Relaxed crystal structures

HfTi2O6 (R-3m), relaxed in r2SCAN:
{"group": "R-3m", "cell": {"a": 3.075, "c": 42.209}, "sites": [["Hf", "3a", 0, 0, 0], ["Ti", "6c", 0, 0, 0.1141], ["O", "6c", 0, 0, 0.1977], ["O", "6c", 0, 0, 0.3088], ["O", "6c", 0, 0, 0.4258]]}

HfTi2O6 (C2/c), relaxed in r2SCAN:
{"group": "C2/c", "cell": {"a": 14.397, "b": 5.522, "c": 5.122, "beta": 98.23}, "sites": [["Hf", "4e", 0, 0.1847, 0.25], ["Ti", "8f", 0.1657, 0.335, 0.8339], ["O", "8f", 0.0941, 0.3918, 0.4889], ["O", "8f", 0.0766, 0.1177, 0.9454], ["O", "8f", 0.2598, 0.1098, 0.8135]]}

HfTi2O6 (P21/c), relaxed in r2SCAN:
{"group": "P2_1/c", "cell": {"a": 29.161, "b": 5.273, "c": 5.364, "beta": 91.69}, "sites": [["Hf", "4e", 0.0475, 0.0495, 0.1726], ["Hf", "4e", 0.1235, 0.9434, 0.6921], ["Ti", "4e", 0.213, 0.0953, 0.0133], ["Ti", "4e", 0.2952, 0.8952, 0.3103], ["Ti", "4e", 0.3774, 0.1118, 0.5859], ["Ti", "4e", 0.4591, 0.8863, 0.8623], ["O", "4e", 0.0113, 0.1682, 0.8382], ["O", "4e", 0.0768, 0.7574, 0.4168], ["O", "4e", 0.0941, 0.237, 0.4509], ["O", "4e", 0.1606, 0.8514, 0.0354], ["O", "4e", 0.1804, 0.156, 0.6963], ["O", "4e", 0.2494, 0.1449, 0.3394], ["O", "4e", 0.2591, 0.8511, 0.9906], ["O", "4e", 0.3293, 0.8702, 0.6314], ["O", "4e", 0.3436, 0.1295, 0.2602], ["O", "4e", 0.4119, 0.1325, 0.9071], ["O", "4e", 0.4246, 0.8669, 0.5396], ["O", "4e", 0.4934, 0.8687, 0.1849]]}

HfTi2O6 (Pca21), relaxed in r2SCAN:
{"group": "Pca2_1", "cell": {"a": 5.462, "b": 14.089, "c": 4.985}, "sites": [["Hf", "4a", 0.9654, 0.0922, 0.26], ["Ti", "4a", 0.4285, 0.2587, 0.3101], ["Ti", "4a", 0.5782, 0.4199, 0.8062], ["O", "4a", 0.8439, 1.0131, 0.5818], ["O", "4a", 0.8455, 0.1724, 0.9364], ["O", "4a", 0.1764, 0.1755, 0.5199], ["O", "4a", 0.6286, 0.3467, 0.1342], ["O", "4a", 0.3758, 0.3296, 0.646], ["O", "4a", 0.3698, 0.5069, 0.975]]}

HfTi2O6 (P2/c), relaxed in r2SCAN:
{"group": "P2/c", "cell": {"a": 14.181, "b": 5.418, "c": 4.98, "beta": 93.38}, "sites": [["Hf", "4g", 0.1713, 0.2184, 0.7407], ["Ti", "2e", 0, 0.3133, 0.25], ["Ti", "4g", 0.3389, 0.3193, 0.2179], ["Ti", "2f", 0.5, 0.1731, 0.75], ["O", "4g", 0.0769, 0.4073, 0.956], ["O", "4g", 0.0912, 0.1006, 0.4042], ["O", "4g", 0.258, 0.4223, 0.4992], ["O", "4g", 0.2508, 0.0942, 0.0769], ["O", "4g", 0.427, 0.1208, 0.4093], ["O", "4g", 0.4102, 0.3759, 0.8962]]}

HfTi2O6 (P21/c), relaxed in r2SCAN+rVV10:
{"group": "P2_1/c", "cell": {"a": 29.113, "b": 5.265, "c": 5.337, "beta": 91.7}, "sites": [["Hf", "4e", 0.0475, 0.0487, 0.1729], ["Hf", "4e", 0.1231, 0.9445, 0.6947], ["Ti", "4e", 0.2128, 0.0944, 0.0155], ["Ti", "4e", 0.295, 0.896, 0.3132], ["Ti", "4e", 0.3773, 0.1112, 0.5875], ["Ti", "4e", 0.4591, 0.887, 0.863], ["O", "4e", 0.0117, 0.1642, 0.8343], ["O", "4e", 0.0764, 0.7581, 0.4203], ["O", "4e", 0.0942, 0.2374, 0.45], ["O", "4e", 0.1601, 0.8536, 0.0408], ["O", "4e", 0.1804, 0.153, 0.696], ["O", "4e", 0.2495, 0.1476, 0.3411], ["O", "4e", 0.2585, 0.8481, 0.9941], ["O", "4e", 0.3291, 0.871, 0.6357], ["O", "4e", 0.3435, 0.1285, 0.2607], ["O", "4e", 0.412, 0.1332, 0.9093], ["O", "4e", 0.4244, 0.8662, 0.5398], ["O", "4e", 0.4935, 0.8689, 0.1865]]}
